Relaxed structures from a DFT study of Mg on Ga's site at the As core of the 30° Shockley partial in GaAs (F-43m)

They can include metastable forms and reference structures, such as a clean host or a free molecule. Learned potentials proposed many of the starting structures, and made any amorphous part.

The defect in the dipole's cell (As288Ga287Mg, charge -2, net moment 1 μB), relaxed in r2SCAN:
576
Lattice="21.4436 -19.6645 0.9696 20.3312 19.6645 -0.8532 0 0 16.0337" pbc="T T T"
As 12.492 9.402 -0.356
Ga 28.726 10.237 -0.288
As 17.198 6.132 -0.185
As 24.153 6.126 -0.152
Ga 19.515 6.941 -0.152
Ga 26.458 6.944 -0.205
As 19.489 9.394 -0.161
As 26.429 9.393 -0.209
Ga 14.825 10.211 -0.23
Ga 21.804 10.208 -0.154
As 14.85 12.674 -0.202
Ga 24.218 3.674 -0.099
As 21.805 12.66 -0.115
Ga 17.181 13.485 -0.127
Ga 24.117 13.48 -0.142
As 24.141 15.924 -0.059
As 17.24 15.941 -0.038
Ga 19.57 16.774 -0.008
Ga 12.991 -2.923 0.238
Ga 26.856 -2.858 0.237
As 29.293 -6.935 0.406
Ga 10.741 -6.321 0.424
As 10.77 -3.926 0.41
As 31.639 -3.582 0.397
Ga 31.621 -6.065 0.498
As 8.395 -6.999 0.597
Ga 6.104 -2.881 0.716
Ga 33.995 -2.805 0.866
As 6.226 -0.474 1.03
Ga 3.992 0.391 1.022
As 41.186 -0.428 1.123
Ga 38.909 0.414 1.176
As 34.156 -0.362 1.287
As 4.257 2.854 1.254
Ga 6.641 3.635 1.391
As 6.653 6.116 1.412
Ga 34.488 3.751 1.511
As 34.528 6.192 1.537
As 9.674 -0.649 1.645
Ga 8.992 6.924 1.574
Ga 11.328 10.256 1.621
As 11.432 2.786 1.71
As 32.187 2.999 1.678
As 13.693 6.127 1.724
Ga 29.908 7.002 1.671
As 29.896 9.437 1.689
Ga 13.733 3.662 1.796
As 27.622 6.138 1.791
Ga 16.015 6.942 1.804
As 16 9.401 1.787
As 22.966 9.395 1.845
Ga 18.323 10.212 1.841
Ga 25.277 10.217 1.805
As 25.277 12.665 1.841
As 18.441 2.859 1.903
As 25.38 2.858 1.91
Ga 20.747 3.674 1.916
Ga 27.676 3.683 1.851
As 20.684 6.127 1.861
Ga 22.995 6.943 1.853
As 18.335 12.668 1.88
Ga 20.654 13.487 1.899
As 23.218 -0.42 2.046
As 30.037 -0.405 1.955
Ga 11.828 0.342 2.004
Ga 18.602 0.408 2.042
Ga 25.515 0.404 2.009
As 20.697 15.941 1.987
Ga 23.013 16.779 1.966
As 16.323 -0.418 2.058
As 18.726 -16.787 2.22
Ga 21.046 -15.963 2.198
As 21.044 -3.687 2.182
Ga 16.419 -2.871 2.183
Ga 23.354 -2.872 2.189
As 21.111 -13.505 2.266
Ga 16.502 -12.668 2.315
Ga 23.438 -12.695 2.287
As 16.505 -10.219 2.329
As 23.455 -10.234 2.301
Ga 18.815 -9.406 2.291
As 18.791 -6.954 2.264
As 25.768 -6.962 2.314
Ga 14.168 -6.163 2.317
Ga 21.102 -6.141 2.255
As 14.136 -3.715 2.253
As 28.048 -3.678 2.286
Ga 9.607 -3.005 2.345
Ga 30.368 -2.819 2.323
Ga 11.891 -9.463 2.439
Ga 25.782 -9.423 2.354
As 11.886 -7.038 2.436
Ga 28.093 -6.136 2.384
Ga 32.164 0.659 2.38
As 30.452 -10.258 2.491
As 32.79 -6.931 2.538
Ga 7.249 -6.151 2.623
As 7.263 -3.714 2.69
Ga 35.132 -6.148 2.761
As 35.184 -3.69 2.849
Ga 37.539 -2.89 2.947
As 2.795 -0.425 2.996
Ga 0.525 0.415 3.05
As 37.774 -0.437 3.164
Mg 7.747 0.242 3.171
Ga 35.496 0.368 3.256
As 7.851 2.831 3.392
As 35.613 2.857 3.466
Ga 10.172 3.619 3.64
As 10.192 6.101 3.602
Ga 33.381 6.999 3.562
Ga 31.083 3.855 3.693
As 31.051 6.269 3.68
Ga 12.504 6.951 3.701
As 12.503 9.423 3.652
Ga 28.738 10.238 3.713
As 14.94 2.856 3.838
As 28.84 2.866 3.843
As 17.194 6.129 3.825
Ga 26.465 6.956 3.801
As 19.488 9.393 3.847
As 26.435 9.404 3.798
Ga 14.83 10.229 3.779
As 14.847 12.69 3.81
As 21.916 2.855 3.932
Ga 17.252 3.674 3.886
Ga 24.217 3.674 3.909
As 24.16 6.128 3.855
Ga 19.511 6.939 3.858
Ga 21.804 10.209 3.853
As 21.807 12.661 3.891
Ga 17.178 13.492 3.888
Ga 24.119 13.483 3.858
As 24.148 15.928 3.938
Ga 15.125 0.407 4.029
Ga 22.054 0.402 4.041
Ga 28.909 0.385 3.981
As 17.228 15.947 3.985
Ga 19.557 16.778 4.009
As 12.855 -0.438 4.092
As 19.761 -0.415 4.059
As 26.625 -0.42 4.057
As 22.187 -16.788 4.196
Ga 17.577 -15.964 4.242
Ga 24.535 -15.978 4.22
As 17.575 -3.686 4.199
As 24.53 -3.693 4.219
Ga 12.954 -2.89 4.239
Ga 19.874 -2.868 4.175
As 17.642 -13.505 4.304
As 24.597 -13.513 4.292
Ga 19.956 -12.687 4.276
As 19.969 -10.229 4.294
Ga 15.35 -9.404 4.343
Ga 22.288 -9.416 4.299
As 15.327 -6.958 4.323
As 22.268 -6.959 4.271
Ga 17.629 -6.137 4.267
Ga 24.588 -6.148 4.301
Ga 26.846 -2.865 4.255
Ga 26.939 -12.712 4.373
As 13.049 -10.232 4.434
As 26.957 -10.24 4.372
As 29.297 -6.936 4.414
Ga 10.711 -6.189 4.423
As 10.688 -3.758 4.394
As 31.654 -3.582 4.403
Ga 29.289 -9.414 4.471
Ga 31.626 -6.067 4.505
As 8.4 -6.987 4.595
Ga 6.106 -2.852 4.753
Ga 34.034 -2.844 4.861
Ga 32.248 0.654 4.864
As 6.134 -0.439 5.042
Ga 3.923 0.403 5.047
As 41.138 -0.423 5.158
Ga 38.855 0.413 5.22
As 4.251 2.863 5.25
As 34.367 -0.43 5.285
Ga 6.645 3.65 5.336
As 6.652 6.125 5.426
Ga 34.509 3.756 5.489
As 34.537 6.195 5.544
As 9.367 -0.544 5.647
As 32.225 2.979 5.641
Ga 8.996 6.919 5.573
Ga 11.328 10.256 5.63
As 11.414 2.802 5.701
As 13.689 6.126 5.731
Ga 29.905 7.019 5.71
As 29.892 9.455 5.71
Ga 13.721 3.659 5.808
Ga 27.669 3.691 5.83
As 27.619 6.147 5.8
Ga 16.011 6.941 5.813
As 16 9.401 5.793
Ga 18.324 10.21 5.849
Ga 25.274 10.215 5.813
As 25.269 12.663 5.846
As 30.237 -0.349 5.95
As 18.435 2.859 5.912
As 25.375 2.86 5.919
Ga 20.743 3.672 5.926
As 20.682 6.125 5.869
Ga 22.993 6.942 5.859
As 22.964 9.394 5.852
As 18.339 12.665 5.886
Ga 20.659 13.486 5.905
Ga 11.569 0.344 6.046
Ga 18.576 0.407 6.041
Ga 25.48 0.405 6.046
As 20.705 15.939 5.991
Ga 23.021 16.778 5.965
As 16.287 -0.414 6.053
As 23.192 -0.422 6.071
As 18.713 -16.788 6.233
Ga 21.036 -15.962 6.207
As 21.039 -3.688 6.197
Ga 16.396 -2.865 6.189
Ga 23.348 -2.874 6.202
As 21.109 -13.504 6.274
Ga 16.508 -12.663 6.321
Ga 23.436 -12.691 6.292
As 16.506 -10.215 6.341
As 23.457 -10.23 6.308
Ga 18.816 -9.404 6.301
As 18.789 -6.952 6.277
As 25.778 -6.954 6.321
Ga 14.155 -6.14 6.324
Ga 21.1 -6.141 6.267
As 14.106 -3.693 6.256
As 28.073 -3.659 6.29
Ga 30.398 -2.783 6.322
Ga 11.878 -9.418 6.441
Ga 25.785 -9.417 6.36
As 11.861 -6.981 6.425
Ga 28.105 -6.124 6.39
Ga 9.518 -2.849 6.39
As 30.453 -10.261 6.501
As 32.787 -6.93 6.551
Ga 7.242 -6.17 6.621
As 7.249 -3.74 6.696
Ga 35.127 -6.146 6.782
As 35.169 -3.687 6.886
Ga 37.52 -2.877 6.969
As 2.761 -0.425 7.015
Ga 7.533 0.316 7.026
Ga 0.511 0.422 7.064
As 37.693 -0.418 7.22
Ga 35.402 0.445 7.344
As 7.799 2.788 7.368
As 35.597 2.902 7.486
Ga 10.167 3.573 7.642
As 10.166 6.068 7.613
Ga 33.375 7.001 7.565
Ga 31.084 3.736 7.678
As 31.071 6.187 7.676
Ga 12.489 6.929 7.708
As 12.495 9.407 7.661
Ga 28.729 10.257 7.723
As 14.932 2.855 7.845
As 28.812 2.89 7.841
As 17.193 6.13 7.833
Ga 26.459 6.952 7.811
As 26.433 9.404 7.806
Ga 14.827 10.214 7.787
As 14.851 12.676 7.817
Ga 28.996 0.444 7.913
As 21.913 2.854 7.943
Ga 17.243 3.673 7.895
Ga 24.216 3.676 7.918
As 24.154 6.129 7.865
Ga 19.511 6.94 7.867
As 19.49 9.396 7.856
Ga 21.806 10.213 7.862
As 21.813 12.667 7.899
Ga 17.183 13.486 7.892
Ga 24.126 13.494 7.866
As 24.16 15.945 7.947
As 26.698 -0.408 8.031
Ga 15.08 0.401 8.025
As 17.242 15.941 7.983
Ga 19.572 16.774 8.014
As 12.799 -0.42 8.08
As 19.725 -0.416 8.07
Ga 22.023 0.401 8.057
As 22.187 -16.783 8.2
Ga 24.534 -15.965 8.211
As 17.555 -3.683 8.207
As 24.541 -3.687 8.224
Ga 12.921 -2.866 8.246
Ga 19.858 -2.868 8.184
Ga 17.578 -15.959 8.257
As 17.643 -13.501 8.313
As 24.594 -13.504 8.299
Ga 19.958 -12.686 8.285
As 19.974 -10.229 8.302
Ga 22.292 -9.415 8.307
As 15.311 -6.952 8.329
As 22.275 -6.958 8.277
Ga 17.617 -6.135 8.276
Ga 24.595 -6.144 8.307
Ga 26.859 -2.858 8.254
Ga 26.934 -12.701 8.376
As 13.032 -10.217 8.435
As 26.956 -10.232 8.381
Ga 15.34 -9.401 8.35
As 29.295 -6.936 8.424
Ga 10.697 -6.148 8.426
As 10.649 -3.717 8.399
As 31.639 -3.583 8.416
Ga 29.289 -9.414 8.478
Ga 31.622 -6.066 8.517
As 8.395 -6.974 8.604
Ga 6.135 -2.871 8.737
Ga 33.995 -2.806 8.885
As 6.237 -0.419 8.984
Ga 3.972 0.412 9.002
As 41.169 -0.428 9.173
Ga 38.898 0.414 9.212
As 4.236 2.869 9.25
As 34.157 -0.364 9.307
Ga 6.613 3.644 9.339
As 6.65 6.12 9.421
Ga 34.489 3.749 9.526
As 34.53 6.19 9.549
Ga 8.993 6.916 9.582
Ga 11.328 10.251 9.639
As 11.413 2.793 9.716
As 32.188 2.999 9.694
As 13.685 6.124 9.741
Ga 29.91 7.011 9.685
As 29.893 9.449 9.701
As 9.41 -0.545 9.787
Ga 13.718 3.659 9.814
As 27.624 6.144 9.806
Ga 16.009 6.94 9.822
As 15.999 9.4 9.804
Ga 25.273 10.214 9.821
As 18.427 2.856 9.92
As 25.382 2.86 9.926
Ga 20.737 3.669 9.933
Ga 27.678 3.687 9.867
As 20.679 6.123 9.878
Ga 22.99 6.94 9.87
As 22.963 9.393 9.862
Ga 18.324 10.213 9.858
As 18.341 12.67 9.897
As 25.267 12.662 9.855
Ga 20.663 13.491 9.915
As 30.039 -0.406 9.972
Ga 25.518 0.406 10.022
As 20.715 15.946 10.004
Ga 23.039 16.781 9.982
As 16.235 -0.412 10.07
As 23.221 -0.421 10.056
Ga 11.595 0.343 10.093
Ga 18.538 0.403 10.054
As 18.725 -16.787 10.24
Ga 21.044 -15.96 10.214
As 21.043 -3.688 10.195
Ga 16.377 -2.862 10.199
Ga 23.354 -2.873 10.204
As 21.111 -13.504 10.284
Ga 16.503 -12.668 10.33
Ga 23.436 -12.691 10.302
As 16.506 -10.219 10.341
As 23.455 -10.232 10.319
Ga 18.816 -9.407 10.306
As 18.792 -6.955 10.277
As 25.77 -6.96 10.331
Ga 14.142 -6.132 10.333
Ga 21.103 -6.142 10.27
As 14.081 -3.684 10.263
As 28.05 -3.679 10.303
Ga 30.369 -2.819 10.34
Ga 11.868 -9.395 10.447
Ga 25.781 -9.42 10.37
As 11.838 -6.947 10.439
Ga 28.094 -6.137 10.401
Ga 9.522 -2.848 10.438
Ga 32.164 0.659 10.397
As 30.452 -10.264 10.51
As 32.79 -6.934 10.557
Ga 7.239 -6.174 10.631
As 7.254 -3.742 10.702
Ga 35.131 -6.151 10.78
As 35.184 -3.692 10.869
Ga 37.54 -2.892 10.967
As 2.847 -0.42 11.016
Ga 7.558 0.378 11.005
Ga 0.561 0.414 11.076
As 37.767 -0.439 11.195
Ga 35.492 0.367 11.281
As 7.785 2.827 11.372
As 35.614 2.856 11.483
Ga 10.161 3.579 11.642
As 10.165 6.071 11.626
Ga 33.378 7.005 11.563
Ga 31.082 3.856 11.707
As 31.05 6.271 11.693
Ga 12.489 6.926 11.72
As 12.494 9.405 11.671
Ga 28.739 10.234 11.729
As 17.188 6.124 11.842
Ga 26.464 6.955 11.816
As 26.433 9.404 11.814
Ga 14.824 10.219 11.796
As 14.846 12.683 11.827
As 14.925 2.847 11.855
As 21.916 2.853 11.946
As 28.84 2.867 11.858
Ga 17.242 3.667 11.906
Ga 24.216 3.673 11.924
As 24.159 6.127 11.871
Ga 19.507 6.937 11.875
As 19.489 9.393 11.863
Ga 21.806 10.212 11.871
As 21.816 12.667 11.908
Ga 17.179 13.488 11.904
Ga 24.132 13.491 11.879
As 19.758 -0.418 12.047
Ga 22.051 0.401 12.043
Ga 28.909 0.385 11.995
As 17.234 15.945 12.001
As 24.174 15.944 11.964
Ga 19.567 16.776 12.023
As 26.626 -0.42 12.07
Ga 15.055 0.395 12.072
As 22.192 -16.786 12.211
Ga 24.534 -15.97 12.23
As 17.568 -3.688 12.198
As 24.532 -3.694 12.234
Ga 19.868 -2.87 12.183
As 12.752 -0.44 12.154
Ga 17.579 -15.964 12.26
As 17.643 -13.505 12.319
As 24.595 -13.509 12.309
Ga 19.957 -12.687 12.294
As 19.971 -10.23 12.31
Ga 22.289 -9.418 12.317
As 15.322 -6.958 12.321
As 22.27 -6.961 12.286
Ga 17.626 -6.139 12.276
Ga 24.589 -6.149 12.318
Ga 12.929 -2.883 12.281
Ga 26.847 -2.865 12.27
Ga 26.935 -12.707 12.382
As 13.044 -10.224 12.419
As 26.957 -10.237 12.387
Ga 15.348 -9.404 12.35
As 29.297 -6.938 12.432
As 31.653 -3.583 12.42
Ga 29.289 -9.416 12.488
Ga 10.682 -6.138 12.467
Ga 31.626 -6.068 12.522
As 10.635 -3.685 12.46
As 8.391 -6.992 12.612
Ga 6.163 -2.9 12.753
Ga 34.032 -2.845 12.878
Ga 32.243 0.656 12.882
As 6.344 -0.443 12.966
Ga 4.053 0.406 13.026
As 41.16 -0.425 13.174
Ga 38.87 0.413 13.239
As 34.359 -0.43 13.305
As 4.252 2.868 13.265
Ga 6.614 3.663 13.366
As 6.651 6.131 13.433
Ga 34.508 3.757 13.5
As 34.535 6.197 13.548
Ga 8.994 6.917 13.597
Ga 11.327 10.252 13.648
As 11.386 2.778 13.736
As 32.223 2.981 13.657
Ga 29.903 7.014 13.726
As 29.891 9.447 13.727
Ga 13.716 3.639 13.827
Ga 27.668 3.689 13.845
As 13.677 6.109 13.753
As 27.617 6.143 13.815
Ga 16.004 6.931 13.831
As 15.996 9.393 13.81
Ga 25.271 10.205 13.831
As 18.441 2.856 13.925
As 25.374 2.858 13.934
Ga 20.747 3.671 13.94
As 20.683 6.124 13.884
Ga 22.993 6.938 13.875
As 22.961 9.389 13.87
Ga 18.322 10.206 13.865
As 25.261 12.65 13.871
As 18.34 12.663 13.902
Ga 20.662 13.486 13.922
As 16.33 -0.425 14.035
As 30.233 -0.349 13.967
Ga 18.608 0.406 14.036
As 20.713 15.941 14.007
Ga 23.034 16.779 13.989
As 23.192 -0.423 14.077
Ga 25.479 0.403 14.058
Ga 21.045 -15.964 14.227
As 21.039 -3.689 14.204
Ga 16.413 -2.876 14.198
Ga 23.348 -2.874 14.214
Ga 11.64 0.356 14.212
As 18.72 -16.787 14.251
As 21.11 -13.506 14.293
Ga 16.507 -12.664 14.334
Ga 23.438 -12.693 14.314
As 16.506 -10.217 14.349
As 23.457 -10.232 14.327
Ga 18.815 -9.405 14.315
As 18.789 -6.954 14.286
As 25.777 -6.955 14.338
Ga 14.166 -6.164 14.334
Ga 21.1 -6.142 14.28
As 14.128 -3.718 14.257
As 28.072 -3.659 14.307
Ga 30.396 -2.782 14.338
Ga 11.884 -9.45 14.437
Ga 25.785 -9.419 14.378
As 11.875 -7.021 14.411
Ga 28.104 -6.123 14.406
As 30.452 -10.264 14.52
As 32.787 -6.933 14.568
Ga 7.238 -6.208 14.645
Ga 9.543 -3.031 14.576
As 7.234 -3.782 14.734
Ga 35.126 -6.149 14.798
As 35.169 -3.688 14.901
Ga 37.52 -2.878 14.982
As 2.855 -0.424 15.003
Ga 0.577 0.415 15.057
Ga 7.337 0.373 15.09
As 9.554 -0.646 15.191
As 37.692 -0.417 15.229
Ga 35.401 0.449 15.358
As 7.767 2.813 15.389
As 35.596 2.907 15.5
As 10.159 6.061 15.638
Ga 33.378 6.985 15.575
Ga 10.161 3.565 15.682
Ga 31.082 3.733 15.695
As 31.07 6.183 15.693
Ga 12.485 6.923 15.731
Ga 28.991 0.443 15.931
As 14.952 2.852 15.862
As 28.81 2.888 15.858
Ga 17.26 3.679 15.91
As 26.692 -0.409 16.048
Ga 15.242 0.41 16.037
As 21.917 2.853 15.957
As 13.013 -0.463 16.089
As 19.747 -0.418 16.075
Ga 22.037 0.4 16.068
As 22.201 -16.788 16.219
As 17.573 -3.691 16.216
As 24.538 -3.687 16.24
Ga 19.872 -2.87 16.196
Ga 17.579 -15.958 16.272
Ga 24.547 -15.978 16.254
As 17.641 -13.499 16.329
As 24.6 -13.514 16.318
Ga 19.956 -12.686 16.303
As 19.972 -10.228 16.318
Ga 22.29 -9.415 16.325
As 15.324 -6.968 16.339
As 22.272 -6.958 16.294
Ga 17.626 -6.143 16.289
Ga 24.593 -6.145 16.324
Ga 26.938 -12.708 16.402
As 13.039 -10.239 16.438
As 26.956 -10.238 16.398
Ga 15.345 -9.416 16.363
Ga 29.287 -9.412 16.496
